Relaxed crystal structures

Ba3SnO (Imma), relaxed in r2SCAN:
{"group": "Imma", "cell": {"a": 7.732, "b": 10.938, "c": 7.744}, "sites": [["O", "4a", 0, 0, 0], ["Sn", "4e", 0, 0.25, 0.5009], ["Ba", "4e", 0, 0.25, 0.0277], ["Ba", "8g", 0.25, 0.9861, 0.25]]}

Ba3SnS (R3c), relaxed in r2SCAN:
{"group": "R3c", "cell": {"a": 8.559, "c": 19.94}, "sites": [["S", "6a", 0, 0, 0], ["Sn", "6a", 0, 0, 0.2531], ["Ba", "18b", 0.0715, 0.3355, 0.082]]}

Ba3SnS (Pnma), relaxed in r2SCAN:
{"group": "Pnma", "cell": {"a": 8.735, "b": 11.842, "c": 8.146}, "sites": [["Ba", "4c", 0.0408, 0.25, 0.1091], ["Ba", "8d", 0.1926, 0.0582, 0.6887], ["Sn", "4c", 0.4268, 0.25, 0.9759], ["S", "4a", 0, 0, 0]]}

Ba3SnS (Pnma), relaxed in HSEsol:
{"group": "Pnma", "cell": {"a": 8.636, "b": 11.697, "c": 8.021}, "sites": [["Ba", "4c", 0.0396, 0.25, 0.108], ["Ba", "8d", 0.1925, 0.0577, 0.6881], ["Sn", "4c", 0.4256, 0.25, 0.9748], ["S", "4a", 0, 0, 0]]}

Ba6Sn2OS (P21/c), relaxed in r2SCAN:
{"group": "P2_1/n", "cell": {"a": 7.996, "b": 8.172, "c": 11.421, "beta": 90.19}, "sites": [["S", "2c", 0, 0.5, 0], ["O", "2b", 0.5, 0, 0], ["Sn", "4e", 0.9875, 0.0438, 0.2508], ["Ba", "4e", 0.0775, 0.4805, 0.2635], ["Ba", "4e", 0.6939, 0.2798, 0.0419], ["Ba", "4e", 0.7204, 0.3047, 0.4597]]}

Ba3SnTe (Pnma), relaxed in r2SCAN:
{"group": "Pnma", "cell": {"a": 9.292, "b": 12.387, "c": 8.541}, "sites": [["Ba", "4c", 0.0727, 0.25, 0.15], ["Ba", "8d", 0.1818, 0.0761, 0.6771], ["Sn", "4c", 0.4147, 0.25, 0.9711], ["Te", "4a", 0, 0, 0]]}

Ba3SnTe (Pnma), relaxed in r2SCAN:
{"group": "Pnma", "cell": {"a": 9.255, "b": 12.479, "c": 8.664}, "sites": [["Ba", "4c", 0.0894, 0.25, 0.1645], ["Ba", "8d", 0.1934, 0.0822, 0.6904], ["Te", "4c", 0.4189, 0.25, 0.9633], ["Sn", "4a", 0, 0, 0]]}

Ra3SnS (Pnma), relaxed in r2SCAN:
{"group": "Pnma", "cell": {"a": 9.026, "b": 12.192, "c": 8.381}, "sites": [["Ra", "4c", 0.0409, 0.25, 0.1121], ["Ra", "8d", 0.1904, 0.0594, 0.6867], ["Sn", "4c", 0.4221, 0.25, 0.9742], ["S", "4a", 0, 0, 0]]}

Ba6Sn2NCl (P21/c), relaxed in HSEsol:
{"group": "P2_1/n", "cell": {"a": 7.904, "b": 8.157, "c": 11.349, "beta": 90.11}, "sites": [["Cl", "2c", 0, 0.5, 0], ["N", "2b", 0.5, 0, 0], ["Sn", "4e", 0.9844, 0.0501, 0.2516], ["Ba", "4e", 0.0791, 0.4804, 0.27], ["Ba", "4e", 0.6853, 0.2755, 0.0423], ["Ba", "4e", 0.7246, 0.313, 0.458]]}

Ba6Sn2NI (P21/c), relaxed in HSEsol:
{"group": "P2_1/n", "cell": {"a": 7.9, "b": 8.634, "c": 11.641, "beta": 90.43}, "sites": [["I", "2c", 0, 0.5, 0], ["N", "2b", 0.5, 0, 0], ["Sn", "4e", 0.9733, 0.0771, 0.2535], ["Ba", "4e", 0.1025, 0.4634, 0.2805], ["Ba", "4e", 0.6574, 0.2805, 0.0584], ["Ba", "4e", 0.7173, 0.3375, 0.4461]]}

Ba6Sn2NBr (P21/c), relaxed in HSEsol:
{"group": "P2_1/n", "cell": {"a": 7.906, "b": 8.353, "c": 11.469, "beta": 90.22}, "sites": [["Br", "2c", 0, 0.5, 0], ["N", "2b", 0.5, 0, 0], ["Sn", "4e", 0.9793, 0.0627, 0.2524], ["Ba", "4e", 0.0887, 0.4733, 0.2741], ["Ba", "4e", 0.6732, 0.2785, 0.0488], ["Ba", "4e", 0.7204, 0.3242, 0.4531]]}

Ba6Sn2NBr (P21/c), relaxed in r2SCAN:
{"group": "P2_1/n", "cell": {"a": 8.022, "b": 8.47, "c": 11.61, "beta": 90.25}, "sites": [["Br", "2c", 0, 0.5, 0], ["N", "2b", 0.5, 0, 0], ["Sn", "4e", 0.9802, 0.0632, 0.2524], ["Ba", "4e", 0.0905, 0.4719, 0.2742], ["Ba", "4e", 0.6723, 0.2791, 0.0498], ["Ba", "4e", 0.7204, 0.325, 0.4521]]}

Ba6Sn2NBr (R-3), relaxed in r2SCAN:
{"group": "R-3", "cell": {"a": 8.35, "c": 19.484}, "sites": [["Ba", "18f", 0.0357, 0.4359, 0.7453], ["Sn", "6c", 0, 0, 0.2456], ["N", "3a", 0, 0, 0], ["Br", "3b", 0, 0, 0.5]]}

Ba6Sn2NBr (I4/m), relaxed in r2SCAN:
{"group": "I4/m", "cell": {"a": 8.155, "c": 11.783}, "sites": [["Ba", "4e", 0, 0, 0.2275], ["Ba", "8h", 0.1631, 0.2933, 0], ["Sn", "4d", 0, 0.5, 0.25], ["N", "2a", 0, 0, 0], ["Br", "2b", 0, 0, 0.5]]}

Ba3SnS (Cmcm), relaxed in r2SCAN:
{"group": "Cmcm", "cell": {"a": 4.881, "b": 14.756, "c": 11.462}, "sites": [["Ba", "4c", 0, 0.08, 0.25], ["Ba", "8f", 0, 0.3599, 0.0628], ["Sn", "4c", 0, 0.7471, 0.25], ["S", "4a", 0, 0, 0]]}
